Relaxed structures from a DFT study of interstitial H near the interface of amorphous HfO2 on amorphous SiO2

They can include metastable forms and reference structures, such as a clean host or a free molecule. Learned potentials proposed many of the starting structures, and made any amorphous part.

A periodic cell (HHf40O150Si35, charge -1), relaxed in r2SCAN:
226
Lattice="11 0 0 0 11 0 0 0 24.3671" pbc="T T T"
O 7.08 3.641 0.099
Hf 8.049 7.346 0.123
Si 8.05 2.307 0.171
Hf 3.271 10.669 0.289
O 0.799 8.581 0.502
O 1.207 3.241 0.576
O 7.078 1.146 0.818
O 9.371 2.751 1.04
Hf 4.338 7.535 0.959
Hf 10.617 4.629 1.121
O 8.757 5.719 1.246
O 6.256 8 1.248
O 1.529 0.198 1.32
Hf 10.778 10.18 1.277
O 9.068 8.648 1.427
Hf 7.348 10.076 1.52
O 3.957 0.782 1.893
O 3.474 9.239 1.907
O 9.125 0.146 1.996
Hf 2.233 2.066 2.089
O 0.592 5.9 2.314
O 4.132 3.243 2.362
O 3.362 6.664 2.484
Hf 5.654 1.869 2.627
O 7.412 2.832 2.8
Hf 7.773 4.831 2.873
O 5.922 10.79 2.928
O 0.29 1.687 3.046
O 0.212 9.074 3.012
Hf 9.324 1.911 3.134
O 9.786 4.147 3.148
O 5.802 5.351 3.307
Hf 1.633 7.598 3.317
O 7.659 9.182 3.344
O 1.802 3.654 3.399
Hf 3.753 4.884 3.53
Hf 9.384 8.188 3.542
Hf 3.756 10.435 3.56
O 8.165 6.562 3.909
O 2.589 1.018 3.972
O 8.338 0.583 4.422
Hf 0.279 5.026 4.384
O 10.905 7.067 4.519
O 2.789 8.785 4.499
O 5.364 1.736 4.57
O 2.146 5.992 4.627
Hf 6.837 10.079 4.925
Hf 1.154 2.08 5.016
O 7.504 4.283 4.956
O 9.975 2.519 5.222
Hf 6.5 6.177 5.218
O 4.835 10.152 5.197
O 3.908 3.942 5.305
O 4.506 6.336 5.539
O 6.292 8.153 5.481
O 9.2 8.858 5.456
O 0.311 0.282 5.647
O 1.266 3.946 5.837
O 10.097 5.324 6.103
Hf 9.278 0.608 6.188
Hf 4.23 8.377 6.167
Hf 4.502 2.257 6.29
Hf 8.704 3.897 6.487
O 2.498 1.712 6.613
Hf 2.775 5.238 6.587
Hf 9.79 7.333 6.679
O 7.441 10.736 6.757
O 7.733 5.896 6.857
O 2.939 9.839 7.144
Hf 0.987 10.139 7.122
O 8.346 2.027 7.184
O 0.547 8.136 7.215
O 4.968 0.638 7.467
O 5.978 2.987 7.535
O 3.149 7.095 7.465
H 8.384 7.986 7.772
O 9.999 10.497 7.76
O 3.448 3.771 7.945
O 5.123 8.786 7.935
O 1.26 5.541 8.008
O 0.103 2.927 8.127
Hf 6.814 1.03 8.255
O 5.567 5.813 8.449
Hf 1.923 2.274 8.531
O 8.804 4.22 8.573
O 1.249 0.328 8.719
Hf 7.681 6.069 8.883
Hf 1.725 7.376 8.947
Hf 3.995 10.47 8.87
O 9.777 6.534 8.982
Hf 5.165 3.96 9.22
Hf 10.819 4.606 9.171
Hf 4.825 7.482 9.421
O 3.537 1.454 9.518
O 8.503 1.086 9.633
O 3.124 8.751 9.583
O 6.06 10.518 9.578
O 0.407 8.887 9.706
Hf 10.229 10.739 9.74
O 6.869 7.608 9.884
O 6.072 2.229 10.039
O 3.313 6.235 10.058
O 6.93 4.624 10.196
O 1.453 3.567 10.314
Hf 8.086 2.942 10.499
O 0.816 6.16 10.507
O 9.04 9.302 10.63
Hf 10.289 7.596 10.829
O 9.905 3.771 10.91
Hf 7.036 9.414 10.939
O 4.046 3.83 10.982
O 10.96 0.957 11.062
O 5.054 8.472 11.321
Hf 4.244 1.803 11.437
O 3.885 10.759 11.36
Hf 2.506 5.128 11.497
O 8.82 6.6 11.805
Hf 0.301 2.668 11.877
Si 4.137 9.445 12.249
O 7.282 10.881 12.204
O 2.429 2.023 12.386
O 8.003 2.404 12.381
O 0.275 7.81 12.506
O 5.526 1.721 12.916
O 7.17 8.214 12.945
Si 7.07 1.244 13.031
O 0.991 4.413 13.012
O 2.848 8.781 12.979
O 3.432 5.945 13.08
Si 8.278 7.028 13.241
O 5.136 9.798 13.514
O 0.332 1.968 13.772
Si 1.865 1.517 13.855
O 1.998 10.948 14.017
O 7.619 5.821 14.087
Si 10.972 7.621 14.063
O 9.361 7.754 14.215
Si 6.134 8.709 14.153
O 9.631 4.209 14.317
Si 2.206 9.408 14.341
Si 4.296 6.077 14.422
Si 0.222 4.629 14.461
O 5.336 7.349 14.473
O 7.49 0.966 14.576
O 5.041 4.641 14.648
O 0.399 6.214 14.71
O 0.813 8.765 14.825
O 2.8 2.235 14.938
Si 8.35 4.807 15.125
O 7.082 9.412 15.27
O 3.238 9.272 15.573
Si 7.722 10.87 15.716
O 7.214 3.819 15.756
O 0.704 3.943 15.849
O 3.475 6.309 15.825
Si 5.6 3.915 15.989
O 9.284 10.905 16.192
O 4.968 2.447 16.299
Si 3.412 2.021 16.413
O 9 5.609 16.369
O 0.352 1.462 16.828
O 3.108 0.53 16.926
Si 3.369 9.951 17.023
O 6.954 0.279 17.073
Si 0.922 2.978 17.122
O 5.077 4.804 17.263
Si 4.235 6.204 17.256
Si 10.057 0.658 17.41
O 2.522 2.954 17.399
O 5.389 7.316 17.491
O 4.862 9.834 17.529
Si 8.95 5.746 17.964
O 2.451 9.137 18.067
O 9.186 1.796 18.202
Si 6.203 10.377 18.158
O 3.148 6.513 18.418
O 7.702 6.592 18.42
O 0.191 3.467 18.488
O 10.274 6.515 18.46
O 7.008 9.048 18.615
O 10.426 10.572 18.561
O 8.735 4.317 18.671
Si 6.466 7.525 18.678
Si 9.703 3.094 19.032
Si 2.631 7.905 19.11
O 5.954 0.276 19.461
O 1.216 7.628 19.757
Si 10.68 7.219 19.852
O 5.879 7.1 20.124
Si 9.91 10.191 20.057
O 9.846 8.58 20.163
O 3.641 8.375 20.3
O 8.444 10.796 20.357
Si 7.019 0.497 20.647
O 9.66 2.873 20.646
O 7.193 2.086 20.795
O 10.456 6.148 21.052
O 10.941 10.842 21.132
Si 4.719 7.52 21.169
Si 8.358 2.842 21.617
O 3.941 6.228 21.758
O 7.812 4.307 22.016
O 6.365 10.902 21.981
O 5.43 8.444 22.305
O 1.046 7.468 22.535
Si 0.435 0.253 22.612
O 0.988 1.797 22.616
Si 10.674 6.541 22.618
O 5.22 4.163 22.705
O 2.619 4.029 22.793
Si 3.888 5.073 22.918
O 8.581 2.027 23.011
Si 6.131 9.722 23.027
O 1.742 10.208 22.951
O 9.432 7.414 23.117
Si 6.704 4.592 23.179
Si 1.963 2.737 23.54
Si 1.621 8.59 23.506
O 10.851 5.3 23.638
O 6.753 6.129 23.583
O 7.501 9.345 23.815
O 10.413 10.899 23.779
O 3.198 8.52 23.875
O 3.062 1.718 24.161
O 5.202 10.283 24.23
O 3.938 5.839 24.333

A periodic cell (HHf40O150Si35, charge +1), relaxed in r2SCAN:
226
Lattice="11 0 0 0 11 0 0 0 24.3671" pbc="T T T"
O 7.027 3.691 0.086
Si 7.988 2.376 0.186
Hf 8.034 7.359 0.151
Hf 3.328 10.762 0.204
O 1.198 3.271 0.562
O 0.857 8.705 0.66
O 7.019 1.261 0.931
Hf 4.346 7.594 0.881
O 9.3 2.802 1.09
Hf 10.589 4.602 1.144
O 6.253 8.027 1.232
O 1.665 0.255 1.3
O 9.029 8.714 1.42
Hf 10.828 10.421 1.426
O 8.717 5.828 1.49
Hf 7.254 10.085 1.472
O 3.996 0.909 1.854
O 3.48 9.289 1.85
O 8.998 0.142 2.01
Hf 2.238 2.112 2.051
O 0.649 5.871 2.279
O 4.156 3.381 2.511
O 3.434 6.711 2.453
Hf 5.654 1.964 2.682
O 0.151 1.377 2.9
O 5.826 10.807 2.919
O 7.373 3.016 2.981
O 0.173 9.145 3.041
Hf 9.23 1.882 3.116
Hf 1.581 7.618 3.141
O 9.81 4.128 3.237
Hf 7.899 4.973 3.191
O 7.518 9.147 3.32
O 1.504 3.459 3.402
Hf 9.307 8.284 3.423
Hf 3.717 10.473 3.458
Hf 3.999 5.095 3.646
O 5.972 5.501 3.615
O 2.549 1.026 3.912
Hf 0.387 4.981 4.338
O 8.314 6.665 4.333
O 8.156 0.594 4.391
O 10.895 7.089 4.398
O 2.743 8.743 4.416
O 5.375 1.68 4.629
O 2.184 5.988 4.579
Hf 6.644 10.137 4.832
Hf 1.124 1.973 4.987
O 10.002 2.312 5.167
O 4.646 10.185 5.202
O 3.891 3.885 5.308
O 9.274 9.087 5.333
O 6.104 8.189 5.438
O 7.628 4.422 5.454
O 4.466 6.291 5.529
O 0.292 0.152 5.686
Hf 6.547 6.229 5.672
O 1.292 3.874 5.824
O 10.174 5.287 6.043
Hf 4.047 8.35 6.005
Hf 9.209 0.29 6.079
Hf 9.853 7.297 6.232
Hf 4.459 2.204 6.321
O 2.437 1.634 6.612
Hf 9.07 3.601 6.561
Hf 2.781 5.16 6.568
O 7.274 10.582 6.739
O 8.04 6.823 7.05
O 8.371 1.799 7.133
O 0.511 8.042 7.111
Hf 0.866 10.09 7.237
O 2.822 9.683 7.337
O 4.894 0.567 7.538
O 3.26 7.034 7.484
O 5.928 2.891 7.581
H 6.103 9.109 7.631
O 5.202 8.783 7.812
O 9.835 10.296 7.769
O 3.434 3.698 7.934
O 0.014 3.048 7.999
O 1.286 5.534 8.002
O 5.836 5.772 8.065
Hf 6.779 1.012 8.24
Hf 1.836 2.269 8.492
O 8.799 4.244 8.471
O 0.928 0.463 8.698
Hf 1.705 7.424 8.775
Hf 7.803 6.04 8.935
Hf 4.013 10.418 8.975
Hf 5.127 4.004 9.233
Hf 10.839 4.641 9.208
O 9.81 6.512 9.206
Hf 4.899 7.339 9.368
O 3.34 1.299 9.52
O 8.45 1.131 9.638
O 3.259 8.525 9.61
O 0.468 8.942 9.578
O 6.086 10.424 9.568
Hf 10.107 10.812 9.735
O 6.931 7.629 9.755
O 3.823 5.794 9.948
O 5.988 2.204 10.036
O 6.881 4.642 10.187
O 1.397 3.55 10.259
O 1.1 6.282 10.473
Hf 7.997 2.931 10.572
O 9.075 9.274 10.64
O 9.854 3.734 10.874
Hf 10.431 7.674 10.875
O 4.006 3.648 11.011
Hf 7.069 9.35 11.007
O 10.848 0.923 11.135
O 5.132 8.311 11.299
O 3.923 10.591 11.263
Hf 4.199 1.686 11.427
Hf 2.589 5.062 11.474
Hf 0.273 2.638 11.893
O 8.967 6.649 11.852
O 7.34 10.911 12.132
Si 4.2 9.305 12.21
O 2.373 1.904 12.339
O 7.882 2.444 12.432
O 0.371 7.888 12.557
O 5.456 1.588 12.916
Si 7.022 1.2 13.047
O 1.053 4.369 12.963
O 3.491 5.92 13.002
O 7.276 8.216 12.967
O 2.935 8.707 13.008
Si 8.405 7.047 13.295
O 5.24 9.747 13.405
Si 1.848 1.446 13.846
O 0.324 1.939 13.772
O 1.977 10.873 13.984
O 7.716 5.851 14.125
Si 0.073 7.619 14.114
O 9.67 4.184 14.247
Si 6.186 8.672 14.154
O 9.466 7.786 14.277
Si 0.265 4.584 14.427
Si 4.333 6.05 14.374
O 5.377 7.314 14.404
Si 2.31 9.367 14.371
O 7.476 0.903 14.565
O 5.074 4.618 14.59
O 0.465 6.164 14.653
O 2.805 2.184 14.892
O 0.967 8.678 14.926
Si 8.415 4.77 15.125
O 7.075 9.378 15.302
O 3.4 9.319 15.558
O 7.237 3.811 15.723
O 3.484 6.306 15.747
O 0.72 3.898 15.813
Si 7.686 10.851 15.755
Si 5.619 3.916 15.956
O 4.961 2.461 16.263
O 9.229 10.903 16.271
Si 3.409 2.018 16.384
O 9.132 5.479 16.386
O 3.103 0.53 16.904
O 0.319 1.453 16.851
O 6.837 0.29 17.047
Si 3.365 9.957 17.044
Si 0.909 2.967 17.119
O 5.09 4.834 17.205
Si 4.224 6.22 17.199
O 2.513 2.947 17.367
O 5.347 7.362 17.436
Si 10.029 0.668 17.468
O 4.777 9.842 17.733
Si 8.957 5.737 17.966
O 2.364 9.1 17.977
O 9.161 1.817 18.247
O 7.66 6.595 18.226
Si 6.176 10.396 18.2
O 3.117 6.508 18.347
O 0.171 3.49 18.47
O 10.239 6.542 18.507
Si 6.463 7.548 18.596
O 7.028 9.067 18.565
O 10.412 10.599 18.629
O 8.72 4.351 18.752
Si 2.609 7.9 19.05
Si 9.697 3.12 19.064
O 5.977 0.305 19.498
O 1.233 7.613 19.782
Si 10.69 7.231 19.89
O 5.912 7.13 20.066
Si 9.896 10.201 20.118
O 3.659 8.399 20.197
O 9.867 8.591 20.224
O 8.422 10.782 20.424
Si 7.024 0.535 20.686
O 9.681 2.894 20.684
O 7.21 2.121 20.818
O 10.487 6.167 21.106
Si 4.729 7.562 21.084
O 10.891 10.865 21.218
Si 8.369 2.879 21.642
O 3.938 6.284 21.691
O 7.819 4.347 22.03
O 6.342 10.977 22.031
O 5.416 8.492 22.25
O 0.969 1.858 22.613
Si 0.408 0.319 22.668
O 5.198 4.224 22.664
Si 10.65 6.572 22.666
O 1.013 7.507 22.678
O 2.583 4.113 22.762
Si 3.87 5.143 22.856
Si 6.147 9.73 23.002
O 1.712 10.275 23.006
O 8.557 2.062 23.053
O 9.407 7.444 23.149
Si 6.679 4.635 23.158
Si 1.96 2.806 23.499
O 6.748 6.164 23.594
Si 1.591 8.668 23.602
O 10.753 5.319 23.702
O 3.199 8.613 23.841
O 7.515 9.342 23.787
O 10.44 0.019 23.901
O 3.089 1.803 24.101
O 3.914 5.914 24.27
O 5.281 10.267 24.288

A periodic cell (HHf40O150Si35, charge +1), relaxed in r2SCAN:
226
Lattice="11 0 0 0 11 0 0 0 24.3671" pbc="T T T"
O 7.043 3.615 0.111
Hf 8.043 7.331 0.147
Si 8.051 2.323 0.175
Hf 3.279 10.699 0.238
O 0.838 8.57 0.539
O 1.187 3.256 0.567
O 7.105 1.173 0.906
Hf 4.36 7.553 0.906
O 9.36 2.773 1.069
Hf 10.609 4.623 1.126
O 8.735 5.704 1.324
O 6.271 8.027 1.281
Hf 10.815 10.191 1.271
O 1.563 0.206 1.351
O 9.061 8.634 1.477
Hf 7.351 10.052 1.525
O 3.977 0.834 1.851
O 3.448 9.236 1.856
O 9.162 0.133 2.025
Hf 2.26 2.117 2.061
O 0.578 5.934 2.332
O 4.227 3.279 2.402
O 3.417 6.67 2.461
Hf 5.71 1.888 2.596
O 7.441 2.903 2.922
O 5.871 10.769 2.875
O 0.316 1.717 3.044
Hf 7.842 4.888 2.993
O 0.231 9.077 3.023
Hf 9.337 1.892 3.124
O 9.822 4.143 3.226
Hf 1.647 7.585 3.215
O 1.846 3.701 3.363
O 5.903 5.399 3.419
O 7.675 9.256 3.411
Hf 3.715 10.459 3.466
Hf 3.859 4.931 3.559
Hf 9.398 8.279 3.579
O 2.632 1.075 3.948
O 8.244 6.625 4.037
O 8.289 0.608 4.432
Hf 0.358 5.032 4.364
O 2.779 8.77 4.429
O 5.511 1.649 4.582
O 2.196 6.03 4.617
O 10.915 7.087 4.59
Hf 6.691 10.239 4.852
Hf 1.182 2.048 5.01
O 10.017 2.375 5.236
O 4.693 10.229 5.169
O 3.948 3.905 5.315
O 7.543 4.406 5.279
Hf 6.581 6.303 5.342
O 6.16 8.268 5.324
O 4.542 6.31 5.535
O 9.356 8.965 5.545
O 0.361 0.217 5.652
O 1.306 3.93 5.81
Hf 4.131 8.368 5.997
O 10.117 5.259 6.079
Hf 9.288 0.374 6.161
Hf 4.545 2.193 6.232
Hf 8.904 3.648 6.47
Hf 9.917 7.246 6.541
O 2.54 1.719 6.595
Hf 2.835 5.232 6.575
O 7.386 10.578 6.774
O 7.887 6.667 6.957
O 2.985 9.743 7.103
Hf 1.059 10.124 7.147
O 8.382 1.829 7.19
O 0.614 8.135 7.241
O 4.939 0.58 7.485
O 3.273 7.082 7.509
O 5.967 2.876 7.56
H 6.169 9.078 7.67
O 5.266 8.74 7.778
O 1.265 5.584 7.939
O 10.129 10.549 7.867
O 3.446 3.81 7.966
O 0.13 2.931 8.081
Hf 6.796 0.969 8.288
O 8.822 4.262 8.412
O 5.631 5.735 8.413
Hf 1.979 2.329 8.521
O 1.67 0.274 8.708
Hf 7.686 6.018 8.925
O 9.733 6.64 8.901
Hf 1.746 7.381 8.937
Hf 3.821 10.608 8.886
Hf 10.832 4.63 9.105
Hf 5.175 3.864 9.231
Hf 4.817 7.444 9.372
O 3.642 1.634 9.545
O 3.198 8.755 9.503
O 6.028 10.45 9.557
O 8.493 1.015 9.679
O 6.881 7.655 9.747
O 0.433 8.897 9.754
Hf 10.164 10.694 9.841
O 6.119 2.173 10.067
O 3.329 6.247 10.072
O 6.967 4.55 10.183
O 1.465 3.599 10.28
O 0.804 6.146 10.427
Hf 8.083 2.865 10.556
O 9.008 9.253 10.674
O 9.899 3.761 10.811
Hf 10.3 7.566 10.83
O 0.057 0.992 10.944
O 4.083 3.852 11.034
Hf 6.988 9.396 10.976
O 5.034 8.422 11.272
O 3.87 10.758 11.3
Hf 4.232 1.822 11.515
Hf 2.52 5.13 11.519
O 8.774 6.572 11.722
Hf 0.304 2.696 11.845
Si 4.118 9.423 12.193
O 7.297 10.897 12.175
O 2.406 2.035 12.387
O 8.042 2.389 12.426
O 0.312 7.67 12.49
O 5.552 1.719 12.945
O 7.153 8.184 12.907
O 2.835 8.775 12.932
O 0.959 4.412 12.998
Si 7.091 1.224 13.062
O 3.394 5.941 13.105
Si 8.259 6.984 13.186
O 5.149 9.777 13.429
O 0.285 1.947 13.712
Si 1.815 1.494 13.848
O 1.953 10.922 13.946
O 7.596 5.786 14.03
Si 10.976 7.564 14.055
O 9.36 7.707 14.135
Si 6.119 8.686 14.126
O 9.613 4.217 14.335
Si 2.193 9.393 14.307
Si 4.279 6.064 14.445
O 5.313 7.338 14.44
Si 0.206 4.606 14.479
O 7.521 0.927 14.584
O 5.018 4.625 14.642
O 0.401 6.184 14.754
O 0.799 8.744 14.774
O 2.756 2.185 14.934
Si 8.315 4.813 15.124
O 7.065 9.383 15.236
O 3.23 9.273 15.534
O 7.194 3.799 15.73
Si 7.708 10.826 15.73
O 0.69 3.885 15.841
O 3.492 6.311 15.856
Si 5.581 3.882 15.978
O 9.259 10.838 16.226
O 4.951 2.409 16.25
Si 3.4 1.981 16.403
O 8.902 5.671 16.362
O 0.335 1.412 16.813
O 3.124 0.489 16.921
O 6.886 0.249 17.045
Si 3.356 9.907 17.013
Si 0.912 2.925 17.123
O 5.058 4.743 17.266
Si 4.278 6.177 17.277
Si 10.054 0.605 17.424
O 2.513 2.909 17.391
O 5.494 7.23 17.463
O 4.834 9.741 17.558
Si 8.949 5.724 17.97
O 2.415 9.092 18.038
O 9.178 1.732 18.221
Si 6.178 10.333 18.151
O 0.187 3.406 18.491
O 10.31 6.443 18.453
O 3.222 6.523 18.453
O 8.732 4.258 18.593
O 7.769 6.575 18.579
O 7.039 9.03 18.575
O 10.446 10.526 18.57
Si 6.508 7.506 18.691
Si 9.69 3.052 19.021
Si 2.635 7.897 19.118
O 5.948 0.229 19.46
Si 10.69 7.171 19.842
O 1.231 7.569 19.767
O 5.859 7.144 20.127
Si 9.908 10.145 20.055
O 9.859 8.534 20.157
O 3.616 8.413 20.321
O 8.442 10.753 20.358
Si 7.019 0.462 20.637
O 9.632 2.878 20.644
O 7.182 2.05 20.805
O 10.45 6.124 21.069
O 10.922 10.809 21.146
Si 4.699 7.543 21.168
Si 8.335 2.831 21.617
O 3.923 6.242 21.744
O 7.778 4.29 22.035
O 6.373 10.878 21.985
O 5.428 8.419 22.346
Si 0.413 0.255 22.607
O 0.955 1.803 22.611
Si 10.656 6.542 22.621
O 1.023 7.474 22.556
O 5.186 4.171 22.719
O 2.579 4.054 22.777
Si 3.857 5.091 22.899
O 8.579 2.025 23.028
Si 6.142 9.707 23.034
O 1.726 10.223 22.974
O 9.415 7.409 23.141
Si 6.672 4.579 23.195
Si 1.932 2.758 23.513
Si 1.622 8.593 23.51
O 6.742 6.108 23.643
O 10.821 5.312 23.672
O 3.207 8.545 23.837
O 7.513 9.336 23.838
O 10.411 10.904 23.799
O 3.037 1.75 24.149
O 5.223 10.283 24.248
O 3.904 5.861 24.316

A periodic cell (HHf40O150Si35, net moment 1 μB), relaxed in r2SCAN:
226
Lattice="11 0 0 0 11 0 0 0 24.3671" pbc="T T T"
O 7.036 3.602 0.077
Hf 8.037 7.323 0.149
Si 8.045 2.313 0.161
Hf 3.276 10.696 0.239
O 0.812 8.574 0.507
O 1.188 3.258 0.566
O 7.104 1.163 0.892
Hf 4.341 7.552 0.924
O 9.351 2.762 1.049
Hf 10.594 4.61 1.133
O 1.557 0.201 1.337
O 8.72 5.704 1.321
O 6.259 8.014 1.263
Hf 10.816 10.183 1.273
O 9.056 8.627 1.472
Hf 7.358 10.048 1.53
O 3.974 0.831 1.845
O 3.464 9.248 1.843
O 9.162 0.126 2.025
Hf 2.269 2.113 2.068
O 0.587 5.905 2.319
O 4.261 3.278 2.388
O 3.408 6.665 2.475
Hf 5.715 1.874 2.592
O 7.433 2.903 2.907
O 5.868 10.757 2.863
O 0.306 1.764 2.999
Hf 7.857 4.886 3.013
O 0.234 9.055 3.015
Hf 9.328 1.897 3.127
O 9.807 4.127 3.207
Hf 1.62 7.532 3.268
O 1.932 3.72 3.363
O 5.911 5.413 3.43
O 7.665 9.239 3.403
Hf 3.689 10.463 3.473
Hf 3.877 4.918 3.563
Hf 9.399 8.276 3.586
O 2.597 1.068 3.927
O 8.247 6.627 4.049
O 8.264 0.589 4.416
Hf 0.434 4.94 4.354
O 2.775 8.77 4.428
O 5.506 1.633 4.574
O 10.892 7.073 4.6
O 2.233 6.028 4.652
Hf 6.683 10.239 4.841
Hf 1.131 2.122 4.983
O 4.684 10.235 5.167
O 9.939 2.305 5.253
O 4.019 3.927 5.328
O 7.546 4.405 5.281
O 6.165 8.276 5.326
Hf 6.587 6.309 5.35
O 9.35 8.964 5.543
O 0.342 0.221 5.633
O 4.563 6.335 5.569
O 1.427 3.939 5.906
Hf 4.133 8.379 6
O 10.149 5.214 6.106
Hf 9.276 0.376 6.151
Hf 4.546 2.192 6.226
Hf 8.906 3.644 6.475
Hf 9.943 7.225 6.504
O 2.565 1.717 6.587
Hf 2.866 5.246 6.592
O 7.365 10.579 6.773
O 7.91 6.658 6.958
O 2.975 9.751 7.107
Hf 1.045 10.143 7.117
O 8.374 1.823 7.213
O 0.606 8.143 7.244
O 4.938 0.581 7.494
O 3.283 7.115 7.537
O 5.97 2.872 7.574
H 6.167 9.113 7.657
O 5.273 8.754 7.774
O 10.124 10.553 7.863
O 3.469 3.827 7.99
O 1.279 5.604 7.974
O 0.114 2.935 8.1
Hf 6.795 0.965 8.286
O 8.812 4.252 8.43
O 5.635 5.744 8.414
Hf 1.984 2.35 8.461
O 1.648 0.289 8.691
Hf 7.691 6.018 8.922
O 9.732 6.624 8.944
Hf 1.746 7.403 8.944
Hf 3.792 10.624 8.875
Hf 10.835 4.643 9.109
Hf 5.182 3.871 9.232
Hf 4.82 7.46 9.363
O 3.614 1.64 9.544
O 3.202 8.775 9.523
O 6.028 10.451 9.565
O 8.49 1.012 9.693
O 6.884 7.656 9.752
O 0.431 8.904 9.771
Hf 10.172 10.698 9.835
O 6.108 2.176 10.085
O 3.34 6.265 10.084
O 6.968 4.558 10.194
O 1.465 3.616 10.285
Hf 8.087 2.871 10.546
O 0.814 6.163 10.45
O 9.009 9.259 10.673
O 9.9 3.768 10.824
Hf 10.298 7.57 10.836
O 0.048 0.984 10.968
O 4.084 3.861 11.037
Hf 6.991 9.402 10.967
O 5.04 8.43 11.28
O 3.868 10.77 11.309
Hf 4.24 1.831 11.501
Hf 2.518 5.14 11.508
O 8.78 6.577 11.749
Hf 0.314 2.701 11.829
Si 4.117 9.431 12.19
O 7.289 10.89 12.193
O 2.414 2.039 12.389
O 8.036 2.391 12.42
O 0.3 7.686 12.508
O 7.151 8.189 12.917
O 2.829 8.784 12.928
O 5.546 1.723 12.951
O 0.954 4.419 13.003
Si 7.085 1.229 13.059
O 3.387 5.945 13.113
Si 8.257 6.994 13.203
O 5.135 9.781 13.441
O 0.289 1.966 13.713
Si 1.814 1.499 13.84
O 7.59 5.793 14.044
O 1.929 10.925 13.952
Si 10.969 7.566 14.069
Si 6.112 8.691 14.126
O 9.353 7.713 14.164
Si 2.185 9.396 14.302
O 9.607 4.218 14.354
Si 4.275 6.068 14.445
O 5.31 7.342 14.448
Si 0.204 4.604 14.478
O 7.518 0.938 14.587
O 5.016 4.628 14.648
O 0.39 6.183 14.765
O 0.801 8.739 14.792
O 2.758 2.174 14.937
Si 8.31 4.82 15.133
O 7.059 9.39 15.238
O 3.226 9.279 15.528
O 7.192 3.802 15.74
Si 7.706 10.831 15.724
O 0.694 3.887 15.843
O 3.493 6.311 15.863
Si 5.579 3.88 15.979
O 4.954 2.404 16.249
O 9.258 10.835 16.219
Si 3.404 1.975 16.402
O 8.884 5.685 16.373
O 0.341 1.407 16.805
O 3.139 0.486 16.934
O 6.89 0.245 17.048
Si 3.36 9.902 17.008
Si 0.917 2.921 17.117
O 5.05 4.731 17.273
Si 4.284 6.172 17.278
Si 10.059 0.6 17.414
O 2.517 2.904 17.391
O 5.515 7.209 17.457
O 4.842 9.72 17.543
Si 8.95 5.723 17.978
O 2.419 9.092 18.036
Si 6.181 10.319 18.143
O 9.183 1.728 18.209
O 0.194 3.396 18.489
O 10.314 6.439 18.454
O 3.235 6.527 18.456
O 8.739 4.25 18.587
O 7.777 6.565 18.615
O 7.043 9.018 18.569
O 10.455 10.525 18.562
Si 6.512 7.495 18.697
Si 9.695 3.043 19.016
Si 2.638 7.898 19.118
O 5.94 0.209 19.455
Si 10.693 7.168 19.845
O 1.233 7.562 19.76
Si 9.915 10.147 20.049
O 5.844 7.139 20.123
O 9.867 8.536 20.149
O 3.613 8.42 20.321
O 8.442 10.748 20.331
Si 7.02 0.452 20.623
O 9.635 2.865 20.635
O 7.185 2.042 20.775
O 10.444 6.123 21.067
O 10.917 10.819 21.14
Si 4.692 7.546 21.172
Si 8.332 2.819 21.603
O 3.909 6.248 21.743
O 7.772 4.279 22.005
O 6.388 10.872 21.975
O 5.43 8.425 22.334
O 1.019 7.469 22.541
Si 0.413 0.257 22.608
O 0.954 1.805 22.608
Si 10.649 6.539 22.626
O 5.181 4.177 22.694
O 2.577 4.055 22.774
Si 3.853 5.093 22.899
O 8.568 2.01 23.008
Si 6.143 9.709 23.031
O 1.725 10.221 22.954
O 9.408 7.411 23.134
Si 6.671 4.575 23.172
Si 1.929 2.759 23.518
Si 1.616 8.593 23.495
O 6.753 6.103 23.611
O 10.81 5.306 23.667
O 3.198 8.536 23.833
O 7.509 9.335 23.836
O 10.408 10.905 23.795
O 3.038 1.749 24.139
O 5.213 10.298 24.221
O 3.909 5.858 24.315
